Relaxed structures: amorphous SiO2/HfO2 with an oxide layer of 75% Nd and 25% W

Each slab has the added oxide between SiO2 below and HfO2 above. Learned potentials melted, quenched and relaxed it. DFT then relaxed only its middle, for up to 12 steps.

A slab (Hf24Nd6O111Si24W2), relaxed in r2SCAN:
167
Lattice="10.5 0 0 0 10.5 0 0 0 30" pbc="T T F"
O 9.89 1.242 5.334
O 2.17 0.05 5.375
O 4.675 0.869 5.4
O 7.197 1.579 5.577
O 4.207 8.718 5.736
O 5.341 3.475 5.855
Si 0.76 0.581 6.027
Si 3.661 10.243 6.005
Si 5.706 1.906 6.12
O 4.379 6.017 6.114
O 2.787 3.875 6.216
Si 8.631 1.666 6.327
Si 4.265 4.461 6.569
Si 4.683 7.5 6.726
O 0.191 9.733 6.734
O 8.65 3.185 6.916
O 0.354 4.46 6.885
O 1.183 1.843 6.952
O 6.298 7.531 6.988
Si 1.56 3.396 7.164
O 8.454 5.859 7.291
Si 9.352 4.511 7.52
O 8.646 0.603 7.569
O 3.704 10.429 7.63
O 5.608 1.663 7.737
Si 7.62 7.162 7.875
O 8.622 8.437 7.872
Si 9.533 9.768 7.876
O 3.813 7.754 8.082
O 4.452 4.374 8.193
Si 4.726 0.668 8.66
O 2.054 3.38 8.709
O 9.582 4.357 9.116
O 2.386 5.85 9.123
Si 3.151 4.434 9.199
O 10.21 10.031 9.331
O 7.258 6.881 9.457
Si 3.294 7.162 9.484
O 5.611 10.143 9.56
O 3.93 1.546 9.747
O 2.379 8.312 10.175
O 4.369 6.564 10.493
O 8.131 9.085 10.497
O 3.546 3.907 10.717
Si 9.682 4.19 10.706
Si 9.621 9.605 10.778
Si 7.427 7.667 10.873
O 9.984 2.61 11.005
Si 3.918 2.361 11.116
Si 5.594 9.817 11.144
O 0.487 5.025 11.278
O 10.464 8.308 11.279
O 5.985 8.286 11.449
O 8.368 4.618 11.471
Si 1.544 8.307 11.555
O 5.406 2.581 11.78
O 4.155 9.984 11.803
O 9.579 0.24 11.915
O 6.559 0.226 12.091
O 2.884 1.689 12.156
O 8.002 7.123 12.248
Si 9.562 1.81 12.34
Nd 4.14 5.56 12.449
O 1.963 6.933 12.38
O 1.764 9.659 12.409
Si 3.005 0.144 12.742
Si 6.473 1.729 12.699
O 7.993 2.253 12.749
Si 1.048 5.534 12.705
O 2.185 4.562 13.342
O 10.462 2.159 13.607
Nd 8.078 5.178 13.591
O 5.856 5.996 13.713
O 10.401 5.873 13.756
Nd 6.649 8.162 14.015
O 5.844 1.841 14.178
O 3.31 0.16 14.279
O 8.22 7.127 15.05
Nd 1.209 3.079 15.173
O 6.431 10.047 15.32
Si 6.394 1.126 15.562
O 9.597 4.322 15.741
O 7.79 1.994 15.775
O 1.976 5.511 16.031
Nd 10.184 6.744 15.966
O 3.902 7.754 15.956
Nd 3.576 10.25 16.456
O 2.186 1.542 16.643
O 5.441 1.376 16.839
O 4.574 5.093 16.825
O 1.063 8.301 16.812
O 10.198 2.048 16.906
W 8.68 3.179 16.904
W 3.339 6.341 16.881
O 7.345 4.479 17.143
Hf 1.102 1.404 18.334
O 7.781 2.341 18.395
O 2.198 10.135 18.422
O 9.691 3.857 18.516
O 2.248 6.439 18.474
O 4.68 6.935 18.527
O 1.903 3.4 18.606
Hf 6.03 5.128 18.623
O 10.114 6.697 18.581
O 7.237 6.899 18.591
O 4.761 10.105 18.679
O 7.292 10.143 18.67
O 10.169 10.281 18.666
Hf 0.791 8.592 18.754
Hf 6.025 1.357 18.935
O 5.053 3.245 18.862
Hf 6.163 8.524 19.144
Hf 0.797 4.999 19.156
O 7.497 4.853 20.038
O 2.305 1.477 20.116
Hf 3.432 3.234 20.133
Hf 8.653 6.732 20.125
Hf 8.615 3.097 20.201
Hf 3.453 6.72 20.245
O 2.255 8.418 20.241
Hf 3.366 10.217 20.176
Hf 8.734 10.303 20.152
O 10.009 1.585 20.529
O 4.82 5.141 20.525
O 10.009 8.454 20.537
O 4.738 1.404 20.61
O 7.403 1.441 20.558
O 2.268 5 20.563
O 7.534 8.471 20.566
O 10.008 5.036 20.698
O 4.79 8.446 20.674
O 3.635 3.239 22.289
O 8.886 3.232 22.285
O 3.628 6.748 22.293
O 8.88 6.742 22.286
O 3.626 10.245 22.29
O 8.877 10.243 22.283
O 0.914 3.24 22.477
O 6.163 3.24 22.477
O 0.906 6.742 22.484
O 6.155 6.743 22.487
O 0.904 10.243 22.484
O 6.154 10.241 22.485
Hf 5.042 1.492 22.772
Hf 10.292 1.492 22.769
Hf 5.046 4.989 22.773
Hf 10.297 4.988 22.768
Hf 5.04 8.493 22.778
Hf 10.291 8.493 22.77
Hf 2.379 3.24 23.871
Hf 7.631 3.237 23.868
Hf 2.377 6.742 23.875
Hf 7.63 6.74 23.87
Hf 2.375 10.243 23.874
Hf 7.627 10.241 23.87
O 3.67 1.492 24.246
O 8.92 1.487 24.243
O 3.674 4.991 24.242
O 8.925 4.986 24.236
O 3.669 8.497 24.25
O 8.921 8.492 24.241
O 1.228 1.495 24.299
O 6.48 1.493 24.298
O 1.234 4.989 24.297
O 6.486 4.988 24.298
O 1.228 8.492 24.297
O 6.481 8.491 24.3

A slab (Hf24Nd6O111Si24W2), relaxed in r2SCAN:
167
Lattice="10.5 0 0 0 10.5 0 0 0 30" pbc="T T F"
O 2.688 8.373 5.3
O 5.634 8.903 5.34
O 8.114 7.74 5.397
O 8.917 5.226 5.632
O 0.233 7.231 5.621
O 9.83 2.774 5.845
O 7.098 3.295 6.048
O 2.514 5.866 5.97
Si 4.132 8.754 6.002
O 1.936 1.716 6.12
Si 9.237 6.753 6.06
Si 1.753 7.309 6.147
Si 7.04 8.724 6.144
O 4.581 2.198 6.31
Si 8.638 3.799 6.345
O 4.945 4.82 6.29
O 7.721 10.191 6.363
O 3.812 10.216 6.61
O 10.269 0.332 6.716
Si 0.407 1.832 6.672
Si 5.612 3.394 6.714
Si 3.354 1.25 6.821
Si 3.883 5.871 6.865
O 4.424 7.41 6.89
Si 8.854 0.055 7.476
O 9.16 6.843 7.683
O 6.888 8.104 7.665
O 1.863 7.658 7.767
O 8.757 3.938 7.972
O 0.353 2.418 8.21
O 8.46 1.379 8.326
O 5.71 3.415 8.318
O 3.043 1.366 8.39
O 3.432 5.638 8.42
Si 8.254 7.881 8.537
O 9.001 9.326 8.52
Si 9.342 2.672 8.803
Si 2.546 6.866 9.045
Si 4.577 2.232 9.094
O 5.568 0.939 9.373
O 3.454 7.927 9.837
O 7.935 7.376 10.049
O 1.309 6.466 10.056
O 9.28 2.789 10.405
O 4.095 2.867 10.447
O 6.136 9.162 10.611
Si 6.176 0.321 10.738
O 7.697 0.744 10.992
Si 7.118 8.014 11.304
O 1.03 8.843 11.358
Si 8.916 1.65 11.501
Si 1.128 7.22 11.466
O 10.22 0.723 11.738
Nd 3.889 8.913 11.663
O 5.171 0.514 11.984
O 5.94 7.037 12.01
O 2.353 0.287 12.22
O 2.544 6.946 12.326
Si 0.849 10.199 12.275
O 10.422 6.707 12.362
Nd 3.555 2.235 12.467
O 2.415 4.144 12.532
O 7.979 8.611 12.483
O 6.788 4.574 12.698
O 8.399 2.389 12.848
Si 2.723 5.526 13.217
Si 5.937 5.892 13.227
O 9.508 4.601 13.34
Si 8.07 3.862 13.439
O 4.363 5.543 13.494
Si 10.375 5.909 13.788
O 0.471 9.789 13.791
O 1.438 5.734 14.263
O 6.722 6.426 14.534
Nd 8.023 8.722 14.722
O 9.444 6.745 14.831
O 4.255 1.449 14.854
O 7.256 1.211 15.037
O 7.691 3.79 15.024
O 5.759 9.476 15.44
Si 0.482 10.285 15.371
O 0.915 1.363 15.604
W 5.699 0.722 15.659
O 3.848 6.9 15.724
O 9.394 10.31 15.752
Hf 8.062 5.622 16.027
O 9.915 4.533 16.105
O 1.391 9.306 16.218
Nd 9.227 2.193 16.263
O 3.419 4.142 16.315
O 7.873 7.527 16.758
Nd 2.802 1.937 16.982
W 3.746 5.78 16.999
O 5.563 1.351 17.357
O 1.801 5.987 17.42
O 5.55 5.425 17.485
Hf 0.16 5 17.828
O 8.246 4.859 17.948
O 0.978 3.098 18.034
Nd 1.476 8.447 18.261
O 3.107 10.442 18.407
O 8.495 2.095 18.463
O 9.898 6.846 18.602
O 3.7 6.934 18.623
Hf 8.228 8.295 18.561
O 6.984 9.812 18.567
O 9.812 9.653 18.662
O 3.396 3.024 19.026
Hf 6.775 1.111 19.162
Hf 6.652 5.282 19.204
O 7.064 7.104 19.609
O 6.563 3.193 19.821
O 10.473 4.443 19.942
Hf 1.57 3.073 20.041
O 5.13 1.067 20.308
Hf 8.835 3.038 20.296
O 1.35 6.804 20.296
O 1.363 9.828 20.298
Hf 3.4 10.325 20.316
O 0.035 1.823 20.448
O 4.999 5.127 20.395
Hf 3.387 6.491 20.497
Hf 10.008 10.274 20.523
Hf 4.592 3.104 20.601
Hf 9.937 6.478 20.619
O 9.065 8.354 20.802
O 8.082 1.189 20.931
O 8.233 4.942 20.958
O 3.416 8.412 21.018
O 2.758 1.633 21.079
O 2.657 4.553 21.059
O 4.176 3.108 22.688
O 9.427 3.1 22.69
O 4.182 6.601 22.688
O 9.431 6.603 22.687
O 4.181 10.098 22.69
O 9.43 10.1 22.689
O 1.651 3.101 22.885
O 6.901 3.102 22.884
O 1.657 6.604 22.879
O 6.906 6.603 22.887
O 1.654 10.102 22.885
O 6.904 10.101 22.881
Hf 2.767 1.352 23.174
Hf 8.018 1.352 23.174
Hf 2.77 4.853 23.172
Hf 8.018 4.852 23.173
Hf 2.773 8.353 23.173
Hf 8.023 8.352 23.174
Hf 0.181 3.1 24.273
Hf 5.431 3.102 24.271
Hf 0.188 6.602 24.269
Hf 5.435 6.602 24.273
Hf 0.185 10.1 24.273
Hf 5.438 10.1 24.272
O 4.141 1.357 24.642
O 9.39 1.353 24.646
O 4.138 4.855 24.648
O 9.391 4.855 24.644
O 4.146 8.351 24.648
O 9.397 8.353 24.647
O 1.331 1.351 24.701
O 6.581 1.35 24.697
O 1.331 4.852 24.695
O 6.58 4.851 24.698
O 1.338 8.35 24.696
O 6.587 8.353 24.699

A slab (Hf24Nd6O111Si24W2), relaxed in r2SCAN:
167
Lattice="10.5 0 0 0 10.5 0 0 0 30" pbc="T T F"
O 8.064 9.692 5.243
O 6.904 7.275 5.484
O 8.141 2.042 5.684
O 1.143 9.414 5.748
O 1.685 6.778 5.754
O 9.667 7.594 5.758
O 4.306 6.373 5.88
Si 8.178 8.204 5.948
O 1.596 1.596 6.062
O 2.412 4.269 6.122
Si 8.206 0.493 6.238
Si 0.683 7.931 6.282
O 10.346 3.455 6.437
Si 2.838 5.842 6.408
Si 5.647 7.048 6.536
Si 0.858 0.258 6.63
Si 1.409 3.101 6.695
O 9.749 0.4 6.752
Si 8.802 3.103 6.761
O 8.108 4.556 6.936
O 6.993 0.261 7.333
O 5.395 8.51 7.266
O 7.948 8.412 7.569
O 6.148 6.028 7.685
O 0.767 7.976 7.912
O 2.857 6.079 8.002
Si 6.639 9.309 8.001
O 8.52 2.298 8.157
O 1.36 10.481 8.153
O 1.627 2.932 8.282
Si 7.375 5.182 8.253
Si 0.899 9.18 9.003
O 8.559 5.958 9.064
O 6.852 3.969 9.187
Si 7.586 2.553 9.473
Si 2.136 6.112 9.486
O 6.367 9.371 9.582
O 9.929 9.43 9.61
O 0.616 6.65 9.835
O 6.57 1.381 9.947
Si 1.897 3.086 9.861
O 1.96 4.654 10.059
Si 9.594 6.242 10.281
O 1.876 9.092 10.294
O 3.295 2.623 10.535
O 3.264 6.745 10.463
O 0.623 2.589 10.718
O 8.543 2.638 10.736
Si 6.718 10.467 10.741
O 5.023 4.724 10.858
O 8.984 7.499 11.115
Si 9.387 9.074 11.084
O 9.733 4.918 11.205
O 8.206 10.136 11.299
Si 9.83 3.293 11.387
Si 4.121 5.9 11.541
Si 4.197 3.49 11.612
Si 1.718 9.433 11.901
O 5.792 10.329 12.06
O 0.065 9.256 12.229
O 2.251 0.333 12.368
O 3.347 4.746 12.494
O 4.784 6.992 12.524
O 4.869 2.517 12.626
O 2.453 8.251 12.765
O 9.673 3.053 12.963
Si 3.803 7.816 13.544
Si 6.128 9.9 13.618
O 1.007 4.584 13.804
O 7.443 9.055 13.827
Nd 3.537 1.232 13.983
O 9.467 6.327 14.048
O 4.663 9.114 14.053
W 9.593 4.546 14.154
O 7.754 4.267 14.368
O 5.875 0.683 14.642
O 3.35 6.796 14.726
Hf 2.642 4.826 14.804
Nd 9.572 8.594 14.804
O 3.846 3.284 15.107
O 1.476 1.51 15.259
O 1.315 9.164 15.648
Nd 6.367 3.179 15.751
O 9.976 4.049 15.81
O 9.865 0.18 16.247
O 1.656 5.407 16.458
O 7.714 9.222 16.497
O 3.237 0.105 16.634
W 1.397 0.345 16.559
O 9.74 7.28 16.717
O 5.29 4.979 16.79
Nd 5.491 10.097 16.803
Nd 6.896 6.73 16.923
O 4.898 7.991 16.93
Nd 2.604 7.531 17.004
Si 8.507 0.034 17.11
O 7.54 1.338 17.129
O 7.974 4.45 17.313
Hf 10.094 5.317 17.407
O 1.254 1.364 18.124
O 1.167 9.245 18.329
O 8.975 9.972 18.587
O 10.158 3.646 18.698
Hf 4.782 4.867 18.72
O 0.743 6.5 18.739
O 8.661 6.521 18.718
O 5.855 2.925 18.818
O 3.251 6.064 18.914
Hf 9.917 8.101 18.894
Hf 8.045 3.224 19.009
O 6.071 6.336 18.99
O 6.188 9.832 19.008
O 3.131 3.243 19.331
Hf 1.187 2.803 19.722
O 8.418 1.552 20.044
O 3.445 0.598 20.129
O 3.183 8.417 20.141
Hf 1.751 9.953 20.144
Hf 1.945 6.414 20.338
Hf 7.737 10.269 20.306
Hf 4.664 2.492 20.4
O 7.914 4.58 20.357
Hf 7.469 6.529 20.385
Hf 4.788 9.537 20.408
O 8.577 8.336 20.451
O 0.708 8.139 20.749
O 0.763 1.109 20.806
O 5.118 4.412 20.815
O 1.097 4.613 20.793
O 5.889 0.864 20.936
O 5.989 8.05 20.972
O 2.043 2.801 22.494
O 7.299 2.797 22.502
O 2.048 6.296 22.494
O 7.299 6.291 22.499
O 2.043 9.794 22.493
O 7.293 9.8 22.501
O 4.769 2.797 22.687
O 10.019 2.801 22.698
O 4.771 6.297 22.695
O 10.02 6.3 22.691
O 4.767 9.8 22.696
O 10.013 9.797 22.686
Hf 0.629 1.047 22.974
Hf 5.884 1.049 22.985
Hf 5.886 4.546 22.982
Hf 0.634 4.551 22.979
Hf 5.882 8.048 22.982
Hf 0.633 8.051 22.976
Hf 3.296 2.796 24.078
Hf 8.547 2.798 24.089
Hf 3.295 6.296 24.082
Hf 8.549 6.297 24.084
Hf 3.293 9.797 24.081
Hf 8.547 9.796 24.082
O 1.996 1.047 24.447
O 9.691 1.043 24.502
O 4.438 1.052 24.506
O 7.25 1.051 24.461
O 4.44 4.543 24.501
O 7.25 4.547 24.46
O 1.998 4.552 24.456
O 9.693 4.552 24.507
O 2 8.049 24.451
O 4.441 8.046 24.506
O 7.252 8.047 24.452
O 9.694 8.05 24.504

A slab (Hf24Nd6O111Si24W2), relaxed in r2SCAN:
167
Lattice="10.5 0 0 0 10.5 0 0 0 30" pbc="T T F"
O 3.106 8.949 5.284
O 0.48 10.253 5.313
O 5.95 8.423 5.436
O 4.925 0.256 5.765
O 8.492 9.428 5.872
O 8.967 1.576 6.014
Si 4.584 9.181 5.962
Si 1.683 9.349 6.007
O 7.892 6.78 6.11
Si 9.61 0.079 6.192
Si 7.364 8.308 6.28
O 0.907 7.991 6.401
O 6.48 2.259 6.528
O 8.209 4.13 6.704
O 10.202 5.732 6.823
Si 8.014 2.541 6.936
Si 5.309 1.259 6.969
Si 8.597 5.654 7.054
O 3.987 2.076 7.337
O 2.145 10.183 7.319
Si 0.682 6.831 7.479
O 4.511 8.769 7.556
O 10.131 0.107 7.749
O 2.105 6.207 7.851
O 7.072 8.589 7.863
O 5.833 0.377 8.232
Si 1.116 0.447 8.312
O 1.533 2.036 8.297
O 8.243 2.182 8.508
Si 3.064 2.583 8.536
Si 5.747 9.278 8.502
O 3.358 4.165 8.603
O 8.265 6.064 8.604
O 0.012 7.313 8.884
Si 2.675 5.5 9.17
Si 9.218 6.778 9.706
O 1.227 0.015 9.816
O 1.307 4.86 9.875
O 3.457 2.076 10.019
O 5.609 8.871 10.015
Si 8.616 1.962 10.095
O 3.587 6.296 10.23
O 9.845 2.975 10.504
O 9.351 5.458 10.664
O 8.785 7.915 10.717
O 9.078 0.521 10.752
Si 0.073 4.409 10.791
O 2.237 8.401 10.757
O 7.205 2.213 10.924
Si 1.856 9.902 11.144
Si 3.184 7.317 11.461
Si 3.351 1.835 11.632
Si 5.819 8.762 11.622
O 3.129 0.208 11.703
Si 6.304 1.423 12.08
O 4.883 2.154 12.144
O 6.909 7.717 12.118
O 4.43 8.082 12.126
O 6.16 10.32 12.052
O 0.664 9.985 12.207
Si 9.638 10.452 12.193
O 0.537 4.687 12.311
Si 8.647 7.718 12.427
O 2.309 2.621 12.521
O 10.34 7.313 12.53
O 2.369 6.527 12.588
Nd 7.205 4.764 12.88
O 8.774 9.305 12.945
Si 0.835 6.18 13.028
O 9.643 1.153 13.298
O 7.043 1.951 13.446
O 8.302 6.568 13.623
O 9.042 3.574 13.825
Si 8.562 2.071 14.088
Nd 0.99 3.324 14.306
O 0.83 5.659 14.538
O 6.312 4.661 14.752
O 5.749 8.064 14.89
O 3.398 10.112 15.535
O 8.465 1.611 15.604
O 1.058 1.574 15.694
O 6.08 0.295 15.774
W 5.029 9.392 15.827
Nd 7.63 6.597 15.889
O 10.005 7.505 15.904
O 2.544 7.031 15.96
Nd 9.659 10.066 16.029
Nd 6.381 2.726 16.192
W 0.986 6.556 16.523
O 4.03 2.333 16.663
Hf 2.431 1 16.92
O 0.849 4.742 16.919
O 7.754 4.585 17.01
O 7.896 8.891 17.046
O 0.964 9.934 17.271
O 4.872 8.725 17.476
O 1.041 7.402 18.143
O 2.04 2.379 18.496
Nd 4.148 3.828 18.504
O 6.329 2.794 18.568
O 9.448 0.19 18.759
O 9.433 2.877 18.803
O 5.975 5.435 18.831
O 6.035 0.244 18.905
O 9.575 5.421 18.945
Hf 7.732 9.523 18.933
O 2.778 10.393 18.913
Hf 0.642 3.988 19.023
Hf 7.793 4.246 18.98
O 2.377 5.133 18.995
Hf 0.56 9.258 19.158
Hf 4.542 9.406 19.388
O 9.229 8.288 19.557
O 6.391 8.308 19.845
O 3.961 7.644 20.058
O 4.198 2.469 20.315
Hf 2.446 1.394 20.393
Hf 6.108 1.622 20.414
Hf 9.451 1.557 20.39
Hf 2.451 6.416 20.49
Hf 5.804 6.497 20.453
Hf 9.678 6.617 20.513
O 0.765 2.607 20.63
O 0.968 7.808 20.629
O 7.755 2.779 20.69
O 0.74 0.058 20.788
O 7.745 5.641 20.817
O 7.781 0.183 20.858
O 0.698 5.229 20.927
O 4.293 0.052 21
O 4.213 5.298 20.991
O 2.491 1.247 22.576
O 5.992 1.247 22.579
O 9.492 1.248 22.579
O 2.493 6.499 22.585
O 5.992 6.495 22.582
O 9.496 6.499 22.582
O 2.496 3.972 22.774
O 5.995 3.968 22.776
O 9.495 3.972 22.779
O 2.495 9.22 22.777
O 5.996 9.218 22.774
O 9.494 9.22 22.776
Hf 0.745 5.087 23.067
Hf 4.245 5.086 23.065
Hf 7.745 5.084 23.064
Hf 0.744 10.335 23.06
Hf 4.246 10.333 23.059
Hf 7.746 10.335 23.063
Hf 2.495 2.497 24.162
Hf 5.994 2.496 24.165
Hf 9.495 2.497 24.165
Hf 2.494 7.749 24.17
Hf 5.994 7.748 24.166
Hf 9.494 7.748 24.167
O 0.744 1.202 24.532
O 4.244 1.201 24.53
O 7.745 1.201 24.537
O 0.743 6.453 24.541
O 4.246 6.452 24.538
O 7.745 6.452 24.535
O 0.747 3.642 24.589
O 4.244 3.643 24.59
O 7.743 3.642 24.591
O 0.744 8.896 24.589
O 4.246 8.894 24.59
O 7.743 8.893 24.59

A slab (Hf24Nd6O111Si24W2), relaxed in r2SCAN:
167
Lattice="10.5 0 0 0 10.5 0 0 0 30" pbc="T T F"
O 5.563 3.87 5.356
O 8.309 4.967 5.37
O 2.836 3.386 5.59
O 0.028 6.51 5.63
O 0.514 9.245 5.746
O 0.252 3.848 5.854
O 1.137 1.319 6.048
Si 7.028 4.199 6.058
Si 9.777 5.136 6.092
Si 4.324 3.213 6.232
O 6.629 0.207 6.251
O 9.182 0.542 6.269
O 7.637 2.713 6.266
Si 1.472 2.885 6.327
O 4.456 1.588 6.361
O 4.326 9.26 6.41
Si 0.607 7.782 6.46
Si 0.201 0.11 6.581
Si 5.103 0.162 6.802
Si 7.81 1.194 6.766
O 2.194 7.564 6.778
Si 3.623 8.075 7.349
O 6.644 5.121 7.353
O 4.559 6.758 7.562
O 4.365 4.037 7.655
O 9.522 5.233 7.679
O 10.154 7.907 7.783
O 1.792 2.909 7.918
Si 5.218 5.362 8.121
O 0.399 10.289 8.202
O 5.194 0.178 8.41
O 7.838 1.337 8.368
O 3.38 8.829 8.774
Si 10.381 8.952 9.015
Si 9.414 4.564 9.209
Si 1.863 3.542 9.377
O 8.146 3.555 9.442
Si 4.568 9.661 9.487
Si 7.334 2.16 9.64
O 5.703 2.348 9.681
O 0.264 3.725 9.697
O 2.542 5.012 9.652
O 5.571 5.751 9.676
O 8.976 9.456 9.765
O 5.546 8.509 10.047
O 2.836 2.451 10.136
O 0.927 8.629 10.15
O 9.203 5.718 10.33
O 4.018 0.242 10.589
Si 4.363 1.933 10.575
Si 5.319 7.018 10.699
O 7.817 1.234 10.931
Si 2.588 5.752 11.117
O 3.762 6.863 11.13
Si 8.684 10.278 11.144
Nd 1.658 10.128 11.639
O 1.201 6.227 11.746
O 9.981 0.302 11.936
Si 8.947 5.465 11.934
O 4.72 2.363 12.018
O 6.233 7.087 12.025
O 7.749 9.344 12.113
O 7.729 4.441 12.19
O 2.754 4.593 12.307
O 8.736 6.916 12.644
O 10.156 4.599 12.702
Si 7.436 7.891 12.815
Si 1.231 5.067 13.072
Nd 8.322 2.68 13.282
O 2.201 8.604 13.276
O 2.272 0.991 13.487
Nd 3.725 2.946 13.873
O 6.206 2.335 14.16
O 1.409 6.27 14.233
O 1.504 3.897 14.289
O 7.074 8.165 14.374
W 1.654 8.086 14.889
Si 1.9 0.75 15.037
O 10.449 8.503 15.201
O 0.32 1.007 15.307
O 8.928 3.683 15.38
Si 6.314 1.504 15.528
O 7.952 1.201 15.616
O 2.301 9.758 15.63
O 3.829 4.556 15.681
O 5.544 0.085 15.765
O 2.98 1.645 15.859
Hf 1.786 4.956 16.037
Nd 8.412 9.421 15.954
O 2.769 7.224 16.079
O 7.682 5.998 16.317
O 10.461 6.03 16.256
Nd 5.377 7.443 16.268
Hf 9.729 2.071 16.597
O 5.514 2.391 16.65
W 9.061 5.031 16.756
O 0.575 3.548 16.89
Hf 4.169 0.647 17.304
Hf 4.483 3.989 17.529
O 6.981 8.648 17.473
O 9.403 0.393 17.795
O 5.396 5.809 17.827
O 4.357 9.006 17.821
O 8.679 3.357 17.867
O 2.644 4.952 17.991
O 3.469 2.402 18.334
O 9.347 5.578 18.577
O 2.541 0.148 18.682
O 5.776 0.611 18.73
O 5.902 3.649 19.064
Hf 2.921 8.723 19.323
Hf 6.118 9.06 19.285
O 1.355 7.385 19.387
O 4.029 7.091 19.707
Hf 9.483 0.55 19.821
O 0.349 2.124 19.798
Hf 9.354 3.768 19.754
Hf 5.871 5.635 19.835
Hf 2.407 5.705 19.832
O 7.023 7.317 19.798
Hf 2.453 1.696 19.94
Hf 6.01 1.997 20.138
Nd 9.456 7.386 20.08
O 8.121 2.096 20.157
O 7.844 9.763 20.276
O 0.645 4.726 20.42
O 4.338 9.58 20.447
O 0.383 9.7 20.39
O 4.091 4.727 20.467
O 7.733 4.76 20.496
O 4.152 2.057 20.796
O 2.418 0.699 22.035
O 5.923 0.696 22.034
O 9.422 0.7 22.035
O 2.427 5.949 22.048
O 5.926 5.948 22.048
O 9.429 5.953 22.054
O 2.422 3.422 22.239
O 5.925 3.421 22.237
O 9.425 3.426 22.243
O 2.427 8.669 22.232
O 5.925 8.667 22.233
O 9.426 8.672 22.241
Hf 0.675 4.54 22.536
Hf 4.175 4.537 22.528
Hf 7.675 4.54 22.534
Hf 0.677 9.787 22.517
Hf 4.176 9.786 22.515
Hf 7.674 9.785 22.518
Hf 2.422 1.947 23.623
Hf 5.923 1.947 23.622
Hf 9.422 1.947 23.624
Hf 2.428 7.203 23.63
Hf 5.926 7.201 23.631
Hf 9.428 7.204 23.637
O 0.67 0.652 23.992
O 4.173 0.654 23.986
O 7.672 0.653 23.991
O 0.683 5.907 24.012
O 4.178 5.906 24.003
O 7.676 5.906 24.009
O 0.673 3.094 24.057
O 4.173 3.095 24.052
O 7.672 3.095 24.056
O 7.674 8.349 24.052
O 0.68 8.35 24.05
O 4.176 8.351 24.051
